Relaxed crystal structures

GaMo4Se8 (Imm2), relaxed in PBE:
{"group": "Imm2", "cell": {"a": 7.213, "b": 7.333, "c": 10.299}, "sites": [["Ga", "2a", 0, 0, 0], ["Mo", "4c", 0.1931, 0, 0.4007], ["Mo", "4d", 0, 0.202, 0.6031], ["Se", "4c", 0.2689, 0, 0.6364], ["Se", "4c", 0.2744, 0, 0.1401], ["Se", "4d", 0, 0.275, 0.865], ["Se", "4d", 0, 0.2756, 0.3682]]}

GaV4Se8 (R3m), relaxed in PBE:
{"group": "R3m", "cell": {"a": 7.18, "c": 17.888}, "sites": [["Ga", "3a", 0, 0, 0], ["V", "3a", 0, 0, 0.6118], ["V", "9b", 0.1335, -0.1335, 0.4682], ["Se", "3a", 0, 0, 0.3701], ["Se", "9b", 0.1597, -0.1597, 0.2127], ["Se", "3a", 0, 0, 0.8637], ["Se", "9b", -0.1826, 0.1826, 0.0499]]}

GaCrSe3 (Fddd), relaxed in PBE:
{"group": "Fddd", "origin": 2, "cell": {"a": 7.239, "b": 10.92, "c": 22.491}, "sites": [["Cr", "16g", 0.125, 0.125, 0.7105], ["Ga", "16f", 0.125, 0.2845, 0.125], ["Se", "16e", 0.87, 0.125, 0.125], ["Se", "32h", 0.6116, 0.3542, 0.0318]]}

GaCrSe3 (Pnma), relaxed in PBE:
{"group": "Pnma", "cell": {"a": 10.382, "b": 3.786, "c": 12.574}, "sites": [["Cr", "4c", 0.0972, 0.25, 0.109], ["Ga", "4c", 0.2373, 0.75, 0.2915], ["Se", "4c", 0.9307, 0.75, 0.0947], ["Se", "4c", 0.263, 0.75, 0.101], ["Se", "4c", 0.092, 0.25, 0.315]]}

Ga2CrSe4 (I-4), relaxed in PBE:
{"group": "I-4", "cell": {"a": 5.973, "c": 10.226}, "sites": [["Cr", "2a", 0, 0, 0], ["Ga", "2b", 0, 0, 0.5], ["Ga", "2c", 0, 0.5, 0.25], ["Se", "8g", 0.2556, 0.2544, 0.1278]]}

GaCr4Se8 (F-43m), relaxed in PBE:
{"group": "F-43m", "cell": {"a": 10.452}, "sites": [["Ga", "4a", 0, 0, 0], ["Cr", "16e", 0.3835, 0.3835, 0.3835], ["Se", "16e", 0.1361, 0.1361, 0.1361], ["Se", "16e", 0.6198, 0.6198, 0.6198]]}

GaCrSe2 (Fd-3m), relaxed in PBE:
{"group": "Fd-3m", "origin": 2, "cell": {"a": 10.984}, "sites": [["Ga", "16c", 0, 0, 0], ["Cr", "16d", 0.5, 0.5, 0.5], ["Se", "32e", 0.2636, 0.2636, 0.2636]]}

GaCrSe2 (R-3m), relaxed in PBE:
{"group": "R-3m", "cell": {"a": 3.792, "c": 20.225}, "sites": [["Ga", "3a", 0, 0, 0], ["Cr", "3b", 0, 0, 0.5], ["Se", "6c", 0, 0, 0.2346]]}

KMoSe2 (Fd-3m), relaxed in PBE:
{"group": "Fd-3m", "origin": 2, "cell": {"a": 11.648}, "sites": [["K", "16c", 0, 0, 0], ["Mo", "16d", 0.5, 0.5, 0.5], ["Se", "32e", 0.2702, 0.2702, 0.2702]]}

GaCrSe3 (C2/m), relaxed in PBE:
{"group": "C2/m", "cell": {"a": 16.087, "b": 3.83, "c": 7.398, "beta": 101.87}, "sites": [["Ga", "4i", 0.0857, 0, 0.8201], ["Cr", "4i", 0.1649, 0.5, 0.3269], ["Se", "4i", 0.1844, 0, 0.1159], ["Se", "4i", 0.1735, 0, 0.5655], ["Se", "4i", 1.0048, 0.5, 0.2623]]}

GaMo4S8 (R3m), relaxed in PBE:
{"group": "R3m", "cell": {"a": 6.982, "c": 16.82}, "sites": [["Ga", "3a", 0, 0, 0], ["Mo", "3a", 0, 0, 0.5976], ["Mo", "9b", 0.1377, -0.1377, 0.4653], ["S", "3a", 0, 0, 0.3674], ["S", "9b", 0.1541, -0.1541, 0.2086], ["S", "3a", 0, 0, 0.8625], ["S", "9b", -0.1818, 0.1818, 0.0433]]}
